Relaxed structures: SrLaPt2P2

One point defect at a time was put into SrLaPt2P2: La vacancy; P-on-Pt antisite; O interstitial. The perfect cell has 36 atoms. Its lattice was held, and the atoms relaxed.

SrLaPt2P2 (P63/mmc), relaxed in r2SCAN:
{"group": "P6_3/mmc", "cell": {"a": 4.171, "c": 17.205}, "sites": [["La", "2a", 0, 0, 0], ["P", "4f", "1/3", "2/3", 0.619], ["Pt", "4f", "1/3", "2/3", 0.1228], ["Sr", "2b", 0, 0, 0.25]]}

SrLaPt2P2 (P63/mmc), relaxed in PBEsol:
{"group": "P6_3/mmc", "cell": {"a": 4.137, "c": 17.009}, "sites": [["La", "2a", 0, 0, 0], ["P", "4f", "1/3", "2/3", 0.618], ["Pt", "4f", "1/3", "2/3", 0.1232], ["Sr", "2b", 0, 0, 0.25]]}

SrLaPt2P2 (P63/mmc), relaxed in r2SCAN+D3(BJ):
{"group": "P6_3/mmc", "cell": {"a": 4.155, "c": 17.034}, "sites": [["La", "2a", 0, 0, 0], ["P", "4f", "1/3", "2/3", 0.1192], ["Pt", "4f", "1/3", "2/3", 0.6233], ["Sr", "2b", 0, 0, 0.25]]}

A neutral La vacancy in SrLaPt2P2 (P63/mmc), 36-atom cell, relaxed in r2SCAN:
{"group": "P-31m", "cell": {"a": 7.225, "c": 17.205}, "sites": [["La", "1b", 0, 0, 0.5], ["La", "2c", "1/3", "2/3", 0], ["La", "2d", "1/3", "2/3", 0.5], ["P", "6k", 0, 0.3335, 0.3815], ["P", "6k", 0, 0.3447, 0.1172], ["Pt", "6k", 0, 0.3147, 0.8753], ["Pt", "6k", 0, 0.3335, 0.6223], ["Sr", "2e", 0, 0, 0.2511], ["Sr", "4h", "1/3", "2/3", 0.2491]]}

A neutral La vacancy in SrLaPt2P2 (P63/mmc), 36-atom cell, relaxed in PBEsol:
{"group": "P-31m", "cell": {"a": 7.165, "c": 17.009}, "sites": [["La", "1b", 0, 0, 0.5], ["La", "2c", "1/3", "2/3", 0], ["La", "2d", "1/3", "2/3", 0.5], ["P", "6k", 0, 0.3334, 0.3825], ["P", "6k", 0, 0.3402, 0.1163], ["Pt", "6k", 0, 0.3204, 0.8757], ["Pt", "6k", 0, 0.3335, 0.6229], ["Sr", "2e", 0, 0, 0.2493], ["Sr", "4h", "1/3", "2/3", 0.2487]]}

A neutral La vacancy in SrLaPt2P2 (P63/mmc), 36-atom cell, relaxed in r2SCAN+D3(BJ):
{"group": "P-31m", "cell": {"a": 7.197, "c": 17.034}, "sites": [["La", "1b", 0, 0, 0.5], ["La", "2c", "1/3", "2/3", 0], ["La", "2d", "1/3", "2/3", 0.5], ["P", "6k", 0, 0.3335, 0.3813], ["P", "6k", 0, 0.3448, 0.117], ["Pt", "6k", 0, 0.3141, 0.8753], ["Pt", "6k", 0, 0.3335, 0.6229], ["Sr", "2e", 0, 0, 0.251], ["Sr", "4h", "1/3", "2/3", 0.249]]}

A neutral P-on-Pt antisite in SrLaPt2P2 (P63/mmc), 36-atom cell, relaxed in r2SCAN:
{"group": "P31m", "cell": {"a": 7.225, "c": 17.205}, "sites": [["La", "3c", 0, 0.6665, 0.4999], ["La", "3c", 0, 0.6756, 0.0029], ["P", "1a", 0, 0, 0.1231], ["P", "1a", 0, 0, 0.3811], ["P", "1a", 0, 0, 0.8794], ["P", "2b", "1/3", "2/3", 0.1187], ["P", "2b", "1/3", "2/3", 0.381], ["P", "3c", 0, 0.3337, 0.6198], ["P", "3c", 0, 0.3506, 0.8835], ["Pt", "1a", 0, 0, 0.622], ["Pt", "2b", "1/3", "2/3", 0.6224], ["Pt", "2b", "1/3", "2/3", 0.8724], ["Pt", "3c", 0, 0.3335, 0.3774], ["Pt", "3c", 0, 0.3347, 0.1212], ["Sr", "3c", 0, 0.6664, 0.2499], ["Sr", "3c", 0, 0.6718, 0.7472]]}

A neutral P-on-Pt antisite in SrLaPt2P2 (P63/mmc), 36-atom cell, relaxed in PBEsol:
{"group": "P31m", "cell": {"a": 7.165, "c": 17.009}, "sites": [["La", "3c", 0, 0.6665, 0.5], ["La", "3c", 0, 0.6753, 0.0018], ["P", "1a", 0, 0, 0.1221], ["P", "1a", 0, 0, 0.3821], ["P", "1a", 0, 0, 0.8796], ["P", "2b", "1/3", "2/3", 0.1175], ["P", "2b", "1/3", "2/3", 0.3823], ["P", "3c", 0, 0.3336, 0.6187], ["P", "3c", 0, 0.3469, 0.8844], ["Pt", "1a", 0, 0, 0.6228], ["Pt", "2b", "1/3", "2/3", 0.6231], ["Pt", "2b", "1/3", "2/3", 0.8726], ["Pt", "3c", 0, 0.3335, 0.3771], ["Pt", "3c", 0, 0.3346, 0.1215], ["Sr", "3c", 0, 0.6662, 0.2498], ["Sr", "3c", 0, 0.6716, 0.7476]]}

A neutral P-on-Pt antisite in SrLaPt2P2 (P63/mmc), 36-atom cell, relaxed in r2SCAN+D3(BJ):
{"group": "P31m", "cell": {"a": 7.197, "c": 17.034}, "sites": [["La", "3c", 0, 0.6665, 0.4999], ["La", "3c", 0, 0.6753, 0.0027], ["P", "1a", 0, 0, 0.1233], ["P", "1a", 0, 0, 0.381], ["P", "1a", 0, 0, 0.8788], ["P", "2b", "1/3", "2/3", 0.1188], ["P", "2b", "1/3", "2/3", 0.3808], ["P", "3c", 0, 0.3337, 0.62], ["P", "3c", 0, 0.3489, 0.8832], ["Pt", "1a", 0, 0, 0.6224], ["Pt", "2b", "1/3", "2/3", 0.623], ["Pt", "2b", "1/3", "2/3", 0.8721], ["Pt", "3c", 0, 0.3335, 0.3769], ["Pt", "3c", 0, 0.3346, 0.1218], ["Sr", "3c", 0, 0.6663, 0.2499], ["Sr", "3c", 0, 0.672, 0.7474]]}

A neutral O interstitial in SrLaPt2P2 (P63/mmc), 36-atom cell, relaxed in r2SCAN:
{"group": "P31m", "cell": {"a": 7.225, "c": 17.205}, "sites": [["La", "3c", 0, 0.667, 0.998], ["La", "3c", 0, 0.6715, 0.4984], ["O", "1a", 0, 0, 0.4673], ["P", "1a", 0, 0, 0.1199], ["P", "1a", 0, 0, 0.369], ["P", "2b", "1/3", "2/3", 0.1161], ["P", "2b", "1/3", "2/3", 0.38], ["P", "3c", 0, 0.3336, 0.8799], ["P", "3c", 0, 0.3336, 0.6185], ["Pt", "1a", 0, 0, 0.631], ["Pt", "1a", 0, 0, 0.8768], ["Pt", "2b", "1/3", "2/3", 0.6215], ["Pt", "2b", "1/3", "2/3", 0.876], ["Pt", "3c", 0, 0.3323, 0.1196], ["Pt", "3c", 0, 0.3341, 0.3678], ["Sr", "3c", 0, 0.6599, 0.2448], ["Sr", "3c", 0, 0.6664, 0.7498]]}

A neutral O interstitial in SrLaPt2P2 (P63/mmc), 36-atom cell, relaxed in PBEsol:
{"group": "P31m", "cell": {"a": 7.165, "c": 17.009}, "sites": [["La", "3c", 0, 0.6671, 0.998], ["La", "3c", 0, 0.6716, 0.4984], ["O", "1a", 0, 0, 0.468], ["P", "1a", 0, 0, 0.1189], ["P", "1a", 0, 0, 0.368], ["P", "2b", "1/3", "2/3", 0.1148], ["P", "2b", "1/3", "2/3", 0.3811], ["P", "3c", 0, 0.3335, 0.6179], ["P", "3c", 0, 0.3335, 0.881], ["Pt", "1a", 0, 0, 0.6313], ["Pt", "1a", 0, 0, 0.8761], ["Pt", "2b", "1/3", "2/3", 0.6217], ["Pt", "2b", "1/3", "2/3", 0.8757], ["Pt", "3c", 0, 0.3324, 0.12], ["Pt", "3c", 0, 0.3346, 0.3677], ["Sr", "3c", 0, 0.6597, 0.2448], ["Sr", "3c", 0, 0.6659, 0.7498]]}

A neutral O interstitial in SrLaPt2P2 (P63/mmc), 36-atom cell, relaxed in r2SCAN+D3(BJ):
{"group": "P31m", "cell": {"a": 7.197, "c": 17.034}, "sites": [["La", "3c", 0, 0.6671, 0.9981], ["La", "3c", 0, 0.671, 0.4983], ["O", "1a", 0, 0, 0.4675], ["P", "1a", 0, 0, 0.1203], ["P", "1a", 0, 0, 0.3683], ["P", "2b", "1/3", "2/3", 0.1162], ["P", "2b", "1/3", "2/3", 0.3799], ["P", "3c", 0, 0.3335, 0.6187], ["P", "3c", 0, 0.3336, 0.8798], ["Pt", "1a", 0, 0, 0.6315], ["Pt", "1a", 0, 0, 0.8762], ["Pt", "2b", "1/3", "2/3", 0.622], ["Pt", "2b", "1/3", "2/3", 0.8755], ["Pt", "3c", 0, 0.3323, 0.1201], ["Pt", "3c", 0, 0.3342, 0.3673], ["Sr", "3c", 0, 0.6596, 0.2449], ["Sr", "3c", 0, 0.6661, 0.7498]]}
